Relaxed point defects in Ba2ZnS3 (Pnma)

Each is one defect in a periodic cell, named by the atoms that it adds and removes. Nearby atoms may have rearranged, and its site needn't be the most stable one. Unless it was free, the lattice is the bulk crystal's, which may come from another functional.

Cu in place of one Ba atom (Ba23CuS36Zn12, charge -1), relaxed in r2SCAN:
72
Lattice="12.0935 0 0 0 12.6461 0 0 0 12.6653" pbc="T T T"
Ba 8.176 5.268 0.243
Ba 8.177 9.488 0.243
Ba 8.16 1.055 0.266
S 1.641 5.274 0.638
S 1.643 9.482 0.635
S 1.672 1.057 0.692
S 5.347 5.282 1.719
S 5.347 9.474 1.724
S 5.324 1.058 1.76
Ba 11.992 7.378 2.187
Ba 12.032 3.147 2.266
Ba 12.031 11.611 2.263
Zn 3.111 5.264 2.448
Zn 3.11 9.491 2.447
Zn 3.104 1.058 2.543
S 8.793 7.378 2.637
S 8.829 3.135 2.698
S 8.828 11.619 2.697
S 2.772 3.223 3.627
S 2.729 7.378 3.64
S 2.772 11.536 3.622
Zn 9.225 1.052 3.932
Zn 9.156 5.28 3.852
Zn 9.158 9.476 3.851
Ba 5.9 3.145 4.128
Ba 5.905 7.376 4.092
Ba 5.898 11.61 4.133
S 11.374 5.285 4.562
S 11.376 9.474 4.559
S 11.469 1.054 4.744
S 7.692 5.291 5.637
S 7.693 9.462 5.635
S 7.706 1.052 5.666
Ba 2.146 5.158 6.078
Ba 2.145 9.605 6.069
Ba 9.943 3.195 6.563
Ba 10.025 7.379 6.563
Ba 9.947 11.556 6.566
Cu 0.481 1.042 6.871
S 4.524 3.194 6.997
S 4.405 7.386 6.966
S 4.519 11.563 7.002
S 0.722 3.015 8.01
S 0.726 11.729 8.016
S 0.734 7.385 8.051
Ba 6.191 1.053 8.517
Ba 6.162 5.294 8.54
Ba 6.168 9.469 8.535
Zn 2.963 2.878 8.588
Zn 2.977 11.779 8.647
Zn 2.96 7.377 8.783
S 9.394 1.054 9.002
S 9.386 5.267 8.991
S 9.386 9.491 8.991
S 3.3 5.275 9.942
S 3.3 9.514 9.939
S 3.344 1.042 10.026
Zn 9.021 3.152 10.203
Zn 9.034 7.378 10.187
Zn 9.021 11.604 10.205
Ba 0.169 5.255 10.405
Ba 0.163 9.502 10.408
Ba 0.151 1.049 10.502
S 6.803 3.166 10.909
S 6.819 7.381 10.916
S 6.802 11.592 10.911
S 10.481 3.167 12.001
S 10.504 7.377 11.962
S 10.479 11.588 12.004
Ba 3.951 3.181 12.411
Ba 3.94 7.379 12.368
Ba 3.954 11.582 12.426

Cu in place of one Ba atom (Ba23CuS36Zn12, charge +1), relaxed in r2SCAN:
72
Lattice="12.0935 0 0 0 12.6461 0 0 0 12.6653" pbc="T T T"
Ba 8.144 5.266 0.159
Ba 8.144 9.489 0.158
Ba 8.195 1.056 0.267
S 1.668 5.303 0.624
S 1.666 9.448 0.626
S 1.638 1.057 0.743
S 5.312 5.304 1.729
S 5.313 9.441 1.73
S 5.311 1.053 1.764
Ba 11.949 3.198 2.177
Ba 11.931 7.375 2.175
Ba 11.949 11.56 2.172
Zn 3.109 1.054 2.498
Zn 3.094 5.319 2.457
Zn 3.093 9.426 2.456
S 8.759 3.219 2.59
S 8.744 7.376 2.624
S 8.759 11.537 2.587
S 2.759 3.227 3.715
S 2.678 7.375 3.68
S 2.759 11.525 3.705
Zn 9.099 1.051 3.781
Zn 9.096 5.279 3.822
Zn 9.097 9.475 3.82
Ba 5.96 3.122 4.061
Ba 5.895 7.373 4.082
Ba 5.96 11.627 4.059
S 11.308 1.053 4.44
S 11.318 5.281 4.573
S 11.319 9.476 4.569
S 7.717 1.051 5.56
S 7.635 5.254 5.635
S 7.636 9.496 5.634
Ba 1.868 1.044 5.893
Ba 1.981 5.313 6.07
Ba 1.981 9.443 6.068
Ba 9.916 3.124 6.544
Ba 9.916 11.629 6.547
Ba 9.926 7.378 6.572
S 4.459 7.382 6.972
S 4.605 2.083 7.14
S 4.597 12.609 7.151
S 0.832 3.092 8.041
S 0.739 7.376 8.113
S 0.826 11.65 8.05
Ba 6.25 5.101 8.517
Ba 6.247 9.668 8.515
Zn 2.996 7.38 8.712
Zn 3.009 2.895 8.813
Zn 3.003 11.829 8.829
S 9.463 1.057 8.938
S 9.383 5.228 8.985
S 9.378 9.529 8.985
S 3.379 5.116 9.801
S 3.38 9.62 9.82
Zn 9.011 3.042 10.142
Zn 9.019 7.379 10.128
Zn 9.011 11.719 10.142
S 3.433 1.046 10.232
Cu 5.749 1.055 10.429
Ba 0.147 5.245 10.426
Ba 0.143 9.508 10.429
Ba 0.144 1.051 10.483
S 6.766 7.379 10.742
S 6.763 3.036 10.878
S 6.765 11.718 10.881
S 10.453 7.376 11.938
S 10.463 3.161 11.96
S 10.461 11.595 11.96
Ba 3.987 7.374 12.323
Ba 3.943 3.201 12.482
Ba 3.943 11.55 12.49

Cu in place of one Ba atom (Ba23CuS36Zn12, charge +3), relaxed in r2SCAN:
72
Lattice="12.0935 0 0 0 12.6461 0 0 0 12.6653" pbc="T T T"
Ba 8.189 1.084 0.224
Ba 8.172 5.333 0.228
Ba 8.199 9.512 0.206
S 1.704 9.458 0.524
S 1.66 5.24 0.714
S 1.685 1.136 0.788
S 5.354 9.436 1.617
S 5.279 1.095 1.767
S 5.265 5.268 1.798
Ba 11.875 3.166 2.221
Ba 11.936 7.433 2.162
Ba 12.005 11.579 2.218
Zn 3.171 0.512 2.335
Zn 3.15 5.854 2.251
Zn 3.137 9.433 2.34
S 8.782 3.158 2.675
S 8.77 7.401 2.657
S 8.839 11.652 2.666
S 2.779 11.363 3.626
S 2.684 7.488 3.718
Zn 9.128 5.303 3.841
Zn 9.134 9.523 3.841
Zn 9.231 1.06 3.92
Ba 5.977 11.595 3.995
Ba 6.023 3.129 4.06
Ba 5.929 7.428 4.093
S 11.371 5.29 4.522
S 11.342 9.497 4.557
S 11.521 1.098 4.661
S 7.647 5.272 5.633
S 7.656 9.538 5.634
S 7.683 1.058 5.665
S 3.2 1.137 5.996
Ba 1.933 5.353 6.139
Ba 1.983 9.647 6.095
Ba 9.968 3.188 6.55
Ba 9.96 7.41 6.534
Ba 9.981 11.63 6.549
Cu 0.894 1.123 6.705
S 4.122 2.882 6.753
S 4.186 12.115 6.818
S 4.42 7.403 6.934
S 0.68 3.076 7.994
S 0.674 11.831 8.011
S 0.709 7.427 8.079
Ba 6.248 5.335 8.528
Ba 6.27 9.508 8.492
Ba 6.323 1.132 8.634
Zn 2.94 7.454 8.658
Zn 2.819 3.094 8.797
Zn 2.823 11.849 8.767
S 9.411 1.118 9.011
S 9.402 5.302 8.96
S 9.412 9.529 8.955
S 3.338 9.666 9.721
S 3.318 5.218 9.816
S 3.369 1.138 10.012
Zn 9.07 7.416 10.136
Zn 9.037 3.225 10.191
Zn 9.066 11.63 10.163
Ba 0.115 5.301 10.433
Ba 0.128 9.558 10.408
Ba 0.107 1.119 10.51
S 6.814 7.423 10.783
S 6.817 11.623 10.819
S 6.794 3.236 10.88
S 10.46 3.229 12.021
S 10.477 7.418 11.954
S 10.473 11.633 11.992
Ba 4.012 7.458 12.149
Ba 4.027 11.543 12.256
Ba 3.956 3.201 12.415

Cu in place of one Ba atom (Ba23CuS36Zn12, charge -3), loosely relaxed in r2SCAN:
72
Lattice="12.0935 0 0 0 12.6461 0 0 0 12.6653" pbc="T T T"
Ba 8.113 1.053 0.238
Ba 8.099 5.282 0.221
Ba 8.1 9.476 0.222
S 1.516 1.057 0.615
S 1.591 5.373 0.583
S 1.591 9.384 0.585
S 5.354 1.057 1.734
S 5.297 5.365 1.676
S 5.296 9.394 1.678
Ba 12.011 3.152 2.199
Ba 11.915 7.38 2.197
Ba 12.01 11.604 2.199
Zn 3.045 5.428 2.426
Zn 3.044 9.326 2.427
S 8.748 3.195 2.623
S 8.741 7.38 2.65
S 8.748 11.563 2.624
S 2.716 3.456 3.543
S 2.716 11.299 3.542
Zn 3.51 1.051 3.711
S 2.653 7.376 3.702
Zn 9.101 5.252 3.841
Zn 9.103 9.507 3.841
Zn 9.122 1.055 3.853
Ba 5.875 3.19 4.07
Ba 5.874 7.379 4.087
Ba 5.879 11.566 4.073
S 11.323 1.056 4.481
S 11.319 5.281 4.556
S 11.32 9.477 4.557
S 7.683 1.055 5.664
S 7.677 5.279 5.659
S 7.679 9.479 5.66
Cu 4.144 1.051 6.002
Ba 2.072 5.119 6.09
Ba 2.072 9.639 6.088
Ba 10.061 3.113 6.539
Ba 9.989 7.379 6.544
Ba 10.064 11.644 6.541
S 4.422 3.07 7.024
S 4.389 7.382 6.951
S 4.422 11.681 7.029
S 0.714 7.377 8.039
S 0.673 3.176 8.178
S 0.675 11.578 8.179
Ba 6.135 5.252 8.509
Ba 6.136 9.505 8.509
Ba 6.199 1.057 8.634
Zn 2.879 2.959 8.737
Zn 2.938 7.376 8.77
Zn 2.884 11.771 8.751
S 9.347 5.273 8.949
S 9.345 9.483 8.95
S 9.35 1.055 9.002
S 3.312 5.272 9.936
S 3.313 9.487 9.94
S 3.344 1.051 10.085
Zn 8.996 7.378 10.142
Zn 8.985 3.185 10.188
Zn 8.985 11.573 10.189
Ba 0.131 5.293 10.414
Ba 0.129 9.461 10.415
Ba 0.113 1.053 10.464
S 6.773 7.381 10.82
S 6.758 3.188 10.901
S 6.757 11.57 10.899
S 10.419 3.202 11.983
S 10.391 7.376 11.979
S 10.419 11.551 11.983
Ba 3.936 7.377 12.287
Ba 3.826 3.105 12.613
Ba 3.826 11.654 12.618

Cu in place of one Ba atom (Ba23CuS36Zn12, atomic moments summing to 0.8 μB), relaxed in r2SCAN:
72
Lattice="12.0935 0 0 0 12.6461 0 0 0 12.6653" pbc="T T T"
Ba 8.148 1.042 0.271
Ba 8.167 5.265 0.26
Ba 8.165 9.481 0.252
S 1.65 5.273 0.644
S 1.68 1.023 0.692
S 1.645 9.466 0.653
S 5.34 9.476 1.723
S 5.323 1.014 1.754
S 5.357 5.259 1.753
Ba 12.047 3.155 2.225
Ba 11.995 7.37 2.215
Ba 12.046 11.571 2.236
Zn 3.109 1.009 2.546
Zn 3.116 5.25 2.462
Zn 3.114 9.502 2.462
S 8.84 3.108 2.714
S 8.797 7.373 2.65
S 8.844 11.622 2.717
S 2.766 3.19 3.612
S 2.734 7.371 3.647
S 2.756 11.526 3.664
Zn 9.165 1.048 3.91
Zn 9.157 5.279 3.857
Zn 9.155 9.458 3.873
Ba 5.881 3.131 4.131
Ba 5.9 7.37 4.096
Ba 5.889 11.593 4.111
S 11.371 5.25 4.57
S 11.372 9.487 4.594
S 11.478 1.057 4.729
S 7.681 5.286 5.631
S 7.668 9.456 5.643
S 7.698 1.044 5.673
Ba 2.161 5.161 6.03
Ba 2.175 9.569 6.116
Ba 9.866 3.223 6.575
Ba 10.021 7.369 6.566
Ba 9.858 11.537 6.57
Cu 0.469 1.132 6.679
S 4.52 3.188 6.995
S 4.399 7.344 6.964
S 4.544 11.571 6.999
S 0.736 11.908 7.929
S 0.752 2.948 7.975
S 0.727 7.339 8.052
Zn 2.951 12.328 8.319
Ba 6.22 1.067 8.54
Ba 6.173 5.285 8.534
Ba 6.125 9.453 8.576
Zn 3.033 3.111 8.706
Zn 2.96 7.325 8.799
S 9.418 1.057 9.008
S 9.394 5.257 8.995
S 9.401 9.49 8.993
S 3.285 5.187 9.949
S 3.338 1.152 10.023
S 3.297 9.313 10.001
Zn 9.016 3.154 10.214
Zn 9.036 7.373 10.198
Zn 9.024 11.592 10.202
Ba 0.147 5.261 10.444
Ba 0.189 9.479 10.432
Ba 0.136 1.066 10.577
S 6.804 3.164 10.922
S 6.83 7.364 10.926
S 6.807 11.59 10.907
S 10.473 3.173 12.017
S 10.511 7.383 11.973
S 10.481 11.571 12.002
Ba 3.953 7.354 12.401
Ba 3.951 11.54 12.352
Ba 3.969 3.159 12.467

Cu in place of one Ba atom (Ba23CuS36Zn12, charge +2, atomic moments summing to 0.8 μB), loosely relaxed in r2SCAN:
72
Lattice="12.0935 0 0 0 12.6461 0 0 0 12.6653" pbc="T T T"
Ba 8.164 1.047 0.23
Ba 8.17 5.295 0.219
Ba 8.17 9.493 0.218
S 1.67 9.463 0.556
S 1.662 5.242 0.742
S 1.686 1.121 0.807
S 5.344 9.452 1.643
S 5.298 1.059 1.778
S 5.284 5.273 1.808
Ba 11.944 7.426 2.186
Ba 12.009 11.559 2.239
Ba 11.912 3.165 2.258
Zn 3.171 5.856 2.27
Zn 3.183 0.543 2.388
Zn 3.125 9.478 2.361
S 8.768 7.378 2.649
S 8.788 3.143 2.671
S 8.832 11.631 2.686
S 2.691 7.503 3.72
S 2.756 11.385 3.657
Zn 9.112 5.29 3.847
Zn 9.19 1.048 3.884
Zn 9.169 9.495 3.866
Ba 5.96 3.122 4.075
Ba 5.92 7.42 4.124
Ba 5.925 11.591 4.134
S 11.346 5.273 4.536
S 11.378 9.483 4.582
S 11.506 1.086 4.657
S 2.759 2.203 5.368
S 7.642 5.259 5.642
S 7.702 9.489 5.644
S 7.715 1.078 5.658
Ba 1.968 5.34 6.073
Ba 2.133 9.66 6.148
Cu 0.964 1.264 6.547
Ba 9.977 7.396 6.55
Ba 9.979 11.608 6.546
Ba 9.932 3.187 6.562
S 4.117 3.081 6.743
S 4.392 7.338 6.963
S 4.567 11.641 6.97
S 0.765 12.011 7.881
S 0.684 3.025 8.037
S 0.689 7.384 8.085
Ba 6.249 1.053 8.538
Ba 6.215 5.298 8.533
Ba 6.186 9.487 8.471
Zn 2.997 11.99 8.532
Zn 2.922 7.416 8.716
Zn 2.862 3.11 8.792
S 9.416 1.071 9.014
S 9.401 5.265 8.98
S 9.409 9.512 8.96
S 3.251 9.556 9.798
S 3.302 5.198 9.887
S 3.366 1.156 10.006
Zn 9.056 7.405 10.143
Zn 9.027 3.163 10.202
Zn 9.043 11.596 10.18
Ba 0.133 9.529 10.423
Ba 0.118 5.289 10.457
Ba 0.13 1.064 10.55
S 6.821 7.374 10.825
S 6.793 3.191 10.882
S 6.812 11.598 10.852
S 10.475 3.186 12.02
S 10.482 7.392 11.955
S 10.471 11.599 12.001
Ba 3.996 7.469 12.17
Ba 3.997 11.536 12.244
Ba 3.967 3.185 12.436
